Relaxed structures: Zn2SbNi3O8

In Zn2SbNi3O8, one Zn atom in 4 was replaced by Ga, In or Au. All runs used one cell of 28 atoms, in which the atoms and the lattice relaxed.

Ga substituting for Zn in Zn2SbNi3O8 (R-3m), 1 in 4, spin-polarized, not the ground state, relaxed in r2SCAN:
28
Lattice="2.9458 5.1023 0 5.8916 0 0 -2.9458 1.7008 -9.941" pbc="T T T"
Sb 2.946 1.701 -9.931
Zn 2.946 5.102 -9.477
O 2.946 3.27 -8.709
O 1.359 6.018 -8.709
O 4.532 6.018 -8.709
O 0 3.402 -8.469
Ni -1.469 2.554 -7.464
Ni 1.469 2.554 -7.464
Ni 0 5.097 -7.464
O 2.946 1.701 -6.338
O 0 1.825 -6.187
O 1.366 4.19 -6.187
O 4.526 4.19 -6.187
Zn 2.946 5.102 -5.434
Sb 0 3.402 -5.01
Ga 2.946 1.701 -4.502
O 1.406 2.59 -3.792
O 4.486 2.59 -3.792
O 5.892 5.025 -3.792
O 2.946 5.102 -3.491
Ni 5.892 1.69 -2.467
Ni 4.409 4.257 -2.467
Ni 7.374 4.257 -2.467
O 5.892 3.402 -1.501
O 1.361 0.786 -1.227
O 4.531 0.786 -1.227
O 2.946 3.531 -1.227
Zn 2.946 1.701 -0.454

Ga substituting for Zn in Zn2SbNi3O8 (R-3m), 1 in 4, spin-polarized, not the ground state, relaxed in PBEsol:
28
Lattice="2.9387 5.0899 0 5.8773 0 0 -2.9387 1.6966 -9.9117" pbc="T T T"
Sb 2.939 1.697 -9.901
Zn 2.939 5.09 -9.451
O 2.939 3.27 -8.663
O 1.363 6 -8.663
O 4.515 6 -8.663
O 0 3.393 -8.436
Ni -1.463 2.549 -7.442
Ni 1.463 2.549 -7.442
Ni 0 5.082 -7.442
O 2.939 1.697 -6.342
O 0 1.812 -6.191
O 1.369 4.184 -6.191
O 4.508 4.184 -6.191
Zn 2.939 5.09 -5.411
Sb 0 3.393 -4.993
Ga 2.939 1.697 -4.493
O 1.405 2.582 -3.756
O 4.473 2.582 -3.756
O 5.877 5.015 -3.756
O 2.939 5.09 -3.466
Ni 5.877 1.689 -2.46
Ni 4.401 4.246 -2.46
Ni 7.354 4.246 -2.46
O 5.877 3.393 -1.504
O 1.363 0.787 -1.245
O 4.514 0.787 -1.245
O 2.939 3.516 -1.245
Zn 2.939 1.697 -0.455

In substituting for Zn in Zn2SbNi3O8 (R-3m), 1 in 4, spin-polarized, not the ground state, relaxed in r2SCAN:
28
Lattice="2.9778 5.1577 0 5.9556 0 0 -2.9778 1.7192 -10.0048" pbc="T T T"
Zn 2.978 5.158 -9.533
O 2.978 3.304 -8.791
O 1.372 6.085 -8.791
O 4.583 6.085 -8.791
O 0 3.438 -8.533
Ni -1.475 2.587 -7.555
Ni 1.475 2.587 -7.555
Ni 0 5.141 -7.555
O 2.978 1.719 -6.572
O 0 1.849 -6.206
O 1.376 4.233 -6.206
O 4.579 4.233 -6.206
Zn 2.978 5.158 -5.458
Sb 0 3.438 -5.032
In 2.978 1.719 -4.552
O 1.334 2.668 -3.743
O 4.621 2.668 -3.743
O 5.956 4.979 -3.743
O 2.978 5.158 -3.501
Ni 5.956 1.716 -2.457
Ni 4.464 4.3 -2.457
Ni 7.447 4.3 -2.457
O 5.956 3.438 -1.478
O 1.372 0.792 -1.228
O 4.584 0.792 -1.228
O 2.978 3.574 -1.228
Zn 2.978 1.719 -0.468
Sb 0 0 0.001

In substituting for Zn in Zn2SbNi3O8 (R-3m), 1 in 4, spin-polarized, not the ground state, relaxed in PBEsol:
28
Lattice="2.9685 5.1415 0 5.9369 0 0 -2.9685 1.7138 -9.9779" pbc="T T T"
Sb -2.968 1.714 -9.976
Zn 2.968 5.142 -9.51
O 2.968 3.302 -8.745
O 1.375 6.061 -8.745
O 4.562 6.061 -8.745
O 0 3.428 -8.501
Ni -1.467 2.581 -7.536
Ni 1.467 2.581 -7.536
Ni 0 5.122 -7.536
O 2.968 1.714 -6.582
O 0 1.835 -6.214
O 1.379 4.224 -6.214
O 4.558 4.224 -6.214
Zn 2.968 5.142 -5.434
Sb 0 3.428 -5.019
In 2.968 1.714 -4.55
O 1.332 2.658 -3.705
O 4.605 2.658 -3.705
O 5.937 4.966 -3.705
O 2.968 5.142 -3.475
Ni 5.937 1.713 -2.451
Ni 4.452 4.285 -2.451
Ni 7.422 4.285 -2.451
O 5.937 3.428 -1.48
O 1.373 0.793 -1.244
O 4.564 0.793 -1.244
O 2.968 3.556 -1.244
Zn 2.968 1.714 -0.469

Au substituting for Zn in Zn2SbNi3O8 (R-3m), 1 in 4, spin-polarized, not the ground state, relaxed in r2SCAN:
28
Lattice="2.9598 5.1265 0 5.9196 0 0 -2.9598 1.7088 -10.0579" pbc="T T T"
Zn 2.96 5.127 -9.581
O 2.96 3.292 -8.843
O 1.371 6.044 -8.843
O 4.549 6.044 -8.843
O 0 3.418 -8.581
Ni -1.451 2.58 -7.601
Ni 1.451 2.58 -7.601
Ni 0 5.093 -7.601
O 2.96 1.709 -6.794
O 0 1.85 -6.246
O 1.358 4.202 -6.246
O 4.562 4.202 -6.246
Zn 2.96 5.127 -5.451
Sb 5.92 3.418 -4.994
Au 2.96 1.709 -4.809
O 1.312 2.66 -3.651
O 4.608 2.66 -3.651
O 5.92 4.932 -3.651
O 2.96 5.127 -3.456
Ni 5.92 1.72 -2.475
Ni 4.449 4.267 -2.475
Ni 7.39 4.267 -2.475
O 5.92 3.418 -1.479
O 1.361 0.786 -1.228
O 4.559 0.786 -1.228
O 2.96 3.555 -1.228
Zn 2.96 1.709 -0.502
Sb 0 0 -0.002

Au substituting for Zn in Zn2SbNi3O8 (R-3m), 1 in 4, spin-polarized, not the ground state, relaxed in PBEsol:
28
Lattice="2.9464 5.1033 0 5.8928 0 0 -2.9464 1.7011 -10.0371" pbc="T T T"
Zn 2.946 5.103 -9.573
O 2.946 3.285 -8.805
O 1.372 6.013 -8.805
O 4.521 6.013 -8.805
O 0 3.402 -8.53
Ni -1.449 2.566 -7.582
Ni 1.449 2.566 -7.582
Ni 0 5.075 -7.582
O 2.946 1.701 -6.802
O 0 1.834 -6.269
O 1.358 4.186 -6.269
O 4.535 4.186 -6.269
Zn 2.946 5.103 -5.435
Sb 5.893 3.402 -4.983
Au 2.946 1.701 -4.811
O 1.313 2.644 -3.614
O 4.58 2.644 -3.614
O 5.893 4.918 -3.614
O 2.946 5.103 -3.43
Ni 5.893 1.715 -2.474
Ni 4.431 4.246 -2.474
Ni 7.354 4.246 -2.474
O 5.893 3.402 -1.49
O 1.363 0.787 -1.24
O 4.529 0.787 -1.24
O 2.946 3.529 -1.24
Zn 2.946 1.701 -0.491
Sb 2.946 5.103 -0.005
